Relaxed structures from a DFT study of these cases:
- the reaction O-H* + Ru(PhEt)(Et-chd) → O-Ru(PhEt)(Et-chd·H)* (Ru(PhEt)(Et-chd) = (1-ethyl-1,4-cyclohexadiene)(ethylbenzene)ruthenium) on Cu2O(100) with 5.6 bridging OH per nm² (a model of copper's native oxide)
- the reaction Ru(PhEt)(Et-chd) → Ru(PhEt)* + Et-chd (Ru(PhEt)(Et-chd) = (1-ethyl-1,4-cyclohexadiene)(ethylbenzene)ruthenium) on Cu2O(100) with 5.6 bridging OH per nm² (a model of copper's native oxide)
- the reaction O-H* + Ru(PhEt)(Et-chd) → O-Ru(Et-chd)(PhEt·H)* (Ru(PhEt)(Et-chd) = (1-ethyl-1,4-cyclohexadiene)(ethylbenzene)ruthenium) on Cu2O(100) with 5.6 bridging OH per nm² (a model of copper's native oxide)
- the reaction Ru(PhEt)(Et-chd) → C16H21Ru* + H* (by C-H scission; Ru(PhEt)(Et-chd) = (1-ethyl-1,4-cyclohexadiene)(ethylbenzene)ruthenium) on Cu2O(100) with 5.6 bridging OH per nm² (a model of copper's native oxide)
- (1-ethyl-1,4-cyclohexadiene)(ethylbenzene)ruthenium adsorbed on Cu2O(100) with 5.6 bridging OH per nm² (a model of copper's native oxide)

They can include metastable forms and reference structures, such as a clean host or a free molecule. Learned potentials proposed many of the starting structures, and made any amorphous part.

A slab (C8Cu64H26O40Ru), relaxed in r2SCAN+rVV10 with the first 56 atoms held:
139
Lattice="11.9648 0 0 0 11.9648 0 0 0 32.5" pbc="T T F"
H 2.984 0.804 6.008
H 8.967 0.816 6.012
H 5.975 3.802 6.002
H 11.955 3.81 6.005
H 2.991 6.791 6.003
H 8.97 6.787 6
H -0.001 9.783 6.015
H 5.982 9.79 6.003
O 5.976 2.989 6.521
O 11.957 2.994 6.521
O 2.989 5.976 6.522
O 8.971 5.975 6.521
O 5.98 8.975 6.521
O 11.962 8.967 6.53
O 2.984 11.954 6.526
O 8.966 11.963 6.525
Cu 1.565 0.014 7.71
Cu 4.402 0.014 7.711
Cu 7.549 0.019 7.712
Cu 10.384 0.017 7.71
Cu 1.411 3.013 7.706
Cu 4.558 3.011 7.706
Cu 7.394 3.013 7.707
Cu 10.54 3.014 7.707
Cu 1.57 6.001 7.706
Cu 4.406 5.999 7.708
Cu 7.552 5.999 7.706
Cu 10.388 6.001 7.708
Cu 1.416 8.988 7.714
Cu 4.563 8.997 7.706
Cu 7.397 8.995 7.708
Cu 10.542 8.988 7.713
O 5.975 0.001 8.656
O 2.984 2.988 8.651
O 8.967 2.99 8.653
O 5.98 5.982 8.652
O 11.962 5.983 8.652
O 2.992 8.972 8.655
O 8.968 8.971 8.656
O 11.957 11.963 8.655
Cu 2.983 1.487 9.714
Cu 5.978 1.505 9.71
Cu 8.969 1.488 9.714
Cu 11.958 1.503 9.708
Cu 2.985 4.491 9.708
Cu 5.98 4.481 9.716
Cu 8.97 4.493 9.71
Cu 11.96 4.482 9.714
Cu 2.989 7.469 9.715
Cu 5.978 7.486 9.708
Cu 8.969 7.469 9.718
Cu 11.961 7.485 9.71
Cu 2.986 10.476 9.71
Cu 5.977 10.464 9.717
Cu 8.969 10.476 9.71
Cu 11.958 10.46 9.715
O 0.027 2.99 10.782
O 5.948 2.991 10.788
O 3.041 5.977 10.792
O 8.952 5.979 10.786
O 5.957 8.97 10.793
O 11.958 8.971 10.803
O 2.966 11.961 10.789
O 9.001 11.96 10.793
Cu 7.457 2.99 11.831
Cu 10.495 2.959 11.841
Cu 1.539 5.934 11.846
Cu 10.475 5.929 11.802
Cu 1.51 8.948 11.83
Cu 4.476 11.947 11.833
Cu 7.482 11.926 11.826
Cu 1.503 0.007 11.902
Cu 10.502 0.048 11.863
Cu 1.505 2.991 11.872
Cu 4.474 2.984 11.883
Cu 4.526 5.985 11.882
Cu 7.487 5.981 11.886
Cu 7.435 8.928 11.888
Cu 4.464 8.97 11.869
Cu 10.472 8.975 11.884
O 8.975 2.959 12.866
O 0.005 5.877 12.859
O 8.95 8.908 12.914
O 2.967 8.975 12.947
O 5.979 11.932 12.886
O 0.019 0.091 12.958
O 2.984 2.988 12.96
O 6.014 5.999 12.975
Cu 8.704 1.417 13.814
Cu 5.953 1.558 13.823
Cu 9.095 4.515 13.817
Cu 3.075 1.404 13.886
Cu 0.068 4.359 13.892
Cu 5.985 4.403 13.882
Cu 3.076 4.562 13.897
Cu 0.224 7.391 13.866
Cu 3.081 7.386 13.889
Cu 5.943 7.577 13.91
Cu 5.988 10.369 13.866
Cu 3.158 10.554 13.866
Cu 0.084 1.624 13.95
Cu 9.234 7.451 13.972
Cu 8.806 10.445 13.961
Cu 11.231 10.872 14.213
H 1.064 9.404 14.704
O 8.381 0.035 14.983
O 5.92 2.965 15.04
O 9.221 5.911 15.006
O 3.165 5.973 15.09
O 0.635 8.643 15.122
O 5.973 8.985 15.116
O 3.16 11.952 15.077
O 0.077 3.02 15.166
H 4.012 0.035 15.531
H 4.039 5.943 15.501
H 10.07 5.86 15.466
H 9.113 0.045 15.615
H 6.732 2.931 15.56
H 0.914 3.034 15.646
H 5.126 9.005 15.58
Ru 10.646 9.118 15.787
H 0.475 6.061 16.443
H 8.067 7.827 16.615
H 8.051 10.293 16.708
C 8.946 8.341 16.985
C 8.936 9.757 17.023
C 10.117 10.439 17.408
H 10.159 11.522 17.44
C 0.632 6.08 17.526
H 9.995 6.508 17.473
C 10.052 7.587 17.458
H 1.385 8.086 17.616
H 1.618 5.653 17.708
C 11.282 9.682 17.715
C 11.254 8.244 17.76
H 0.253 10.195 17.907
H 11.859 5.428 17.997
C 0.567 7.507 18.053
H 0.728 7.516 19.139

A slab (C16Cu64H38O40Ru), relaxed in r2SCAN+rVV10 with the first 56 atoms held:
159
Lattice="11.9648 0 0 0 11.9648 0 0 0 32.5" pbc="T T F"
H 2.984 0.804 6.008
H 8.967 0.816 6.012
H 5.975 3.802 6.002
H 11.955 3.81 6.005
H 2.991 6.791 6.003
H 8.97 6.787 6
H 5.982 9.79 6.003
H 11.963 9.783 6.015
O 5.976 2.989 6.521
O 11.957 2.994 6.521
O 2.989 5.976 6.522
O 8.971 5.975 6.521
O 5.98 8.975 6.521
O 11.962 8.967 6.53
O 2.984 11.954 6.526
O 8.966 11.963 6.525
Cu 1.565 0.014 7.71
Cu 4.402 0.014 7.711
Cu 7.549 0.019 7.711
Cu 10.384 0.017 7.71
Cu 1.411 3.013 7.706
Cu 4.558 3.011 7.706
Cu 7.394 3.013 7.707
Cu 10.54 3.014 7.707
Cu 1.57 6.001 7.707
Cu 4.406 5.999 7.708
Cu 7.552 5.999 7.706
Cu 10.388 6.001 7.708
Cu 1.416 8.988 7.714
Cu 4.563 8.997 7.707
Cu 7.397 8.995 7.708
Cu 10.542 8.988 7.713
O 5.975 0.001 8.656
O 2.984 2.989 8.651
O 8.967 2.991 8.653
O 5.98 5.982 8.652
O 11.962 5.983 8.652
O 2.992 8.972 8.655
O 8.968 8.971 8.656
O 11.957 11.963 8.655
Cu 2.983 1.487 9.713
Cu 5.978 1.505 9.71
Cu 8.969 1.488 9.714
Cu 11.959 1.503 9.708
Cu 2.985 4.491 9.708
Cu 5.98 4.481 9.716
Cu 8.97 4.493 9.71
Cu 11.96 4.482 9.714
Cu 2.989 7.469 9.715
Cu 5.978 7.486 9.708
Cu 8.969 7.469 9.718
Cu 11.961 7.485 9.71
Cu 2.986 10.476 9.71
Cu 5.977 10.463 9.717
Cu 8.969 10.476 9.71
Cu 11.958 10.46 9.715
O 8.924 -0.001 10.788
O 0.031 2.989 10.78
O 5.991 2.993 10.793
O 3.004 5.977 10.796
O 9.035 5.977 10.785
O 0.012 8.969 10.796
O 5.969 8.97 10.792
O 2.903 11.961 10.786
Cu 4.398 0.01 11.844
Cu 7.396 0.02 11.82
Cu 4.528 5.98 11.837
Cu 7.539 5.99 11.849
Cu 7.482 8.982 11.843
Cu 1.511 2.987 11.866
Cu 4.498 2.984 11.868
Cu 7.497 2.986 11.856
Cu 10.518 2.95 11.86
Cu 1.534 5.989 11.905
Cu 10.531 5.987 11.86
Cu 1.484 8.941 11.897
Cu 4.478 8.968 11.872
Cu 10.499 9.001 11.886
Cu 1.421 11.928 11.876
Cu 10.387 11.927 11.899
O 5.896 0.048 12.893
O 9.016 2.93 12.903
O 2.999 2.966 12.939
O 6.039 6.002 12.901
O 8.981 9.046 12.911
O 0.036 6.002 12.971
O 2.987 8.936 12.956
O 11.891 11.879 12.951
Cu 9.038 7.394 13.736
Cu 9.114 4.492 13.849
Cu 6.035 7.586 13.845
Cu 5.919 10.433 13.84
Cu 8.64 10.647 13.787
Cu 2.995 1.391 13.886
Cu 8.743 1.419 13.895
Cu 0.07 1.494 13.867
Cu 5.936 1.617 13.859
Cu 0.063 4.387 13.853
Cu 6.041 4.43 13.855
Cu 3.189 4.531 13.875
Cu 3.218 7.363 13.876
Cu 0.118 10.327 13.91
Cu 3.009 10.519 13.89
Cu 0.014 7.532 14.004
O 9.086 5.965 14.926
O 8.298 0.043 15.024
O 0.105 2.938 15.007
O 5.929 9.012 15.025
O 5.958 3.031 15.062
O 3.369 5.943 15.053
O 2.961 11.938 15.076
O 0.268 8.972 15.201
H 9.958 9.646 15.29
H 4.251 5.924 15.449
H 0.927 2.944 15.514
H 9.886 6.14 15.474
H 1.193 8.946 15.484
H 6.773 2.989 15.579
H 6.72 9.07 15.582
H 3.767 11.941 15.608
H 8.866 11.908 15.8
H 1.264 6.067 16.016
H 8.488 7.775 16.097
H 2.549 8.103 16.398
C 9.751 9.515 16.353
H 11.27 4.633 16.638
H 6.083 7.164 16.743
Ru 11.135 7.891 16.823
C 8.848 8.518 16.802
H 7.471 6.092 16.916
C 0.646 6.309 16.877
H 10.875 11.266 16.974
C 10.134 10.528 17.272
C 11.646 5.281 17.432
C 6.688 6.614 17.47
C 2.253 8.204 17.454
H 2.037 9.263 17.644
C 1.033 7.37 17.73
H 9.522 5.85 17.925
H 6.048 5.862 17.935
C 10.555 6.183 17.957
H 3.69 6.726 18.119
H 4.329 8.376 18.058
C 8.197 8.624 18.056
H 0.132 4.627 18.201
C 3.451 7.776 18.302
C 7.256 7.547 18.535
C 9.511 10.613 18.504
C 10.945 7.238 18.816
C 8.52 9.69 18.877
C 0.45 7.374 19.132
H 6.438 8.015 19.093
H 9.784 11.408 19.188
H 7.8 6.943 19.274
H 10.216 7.752 19.435
H 3.24 7.894 19.367
H 0.65 8.331 19.621
H 0.853 6.578 19.784
H 8.024 9.796 19.837
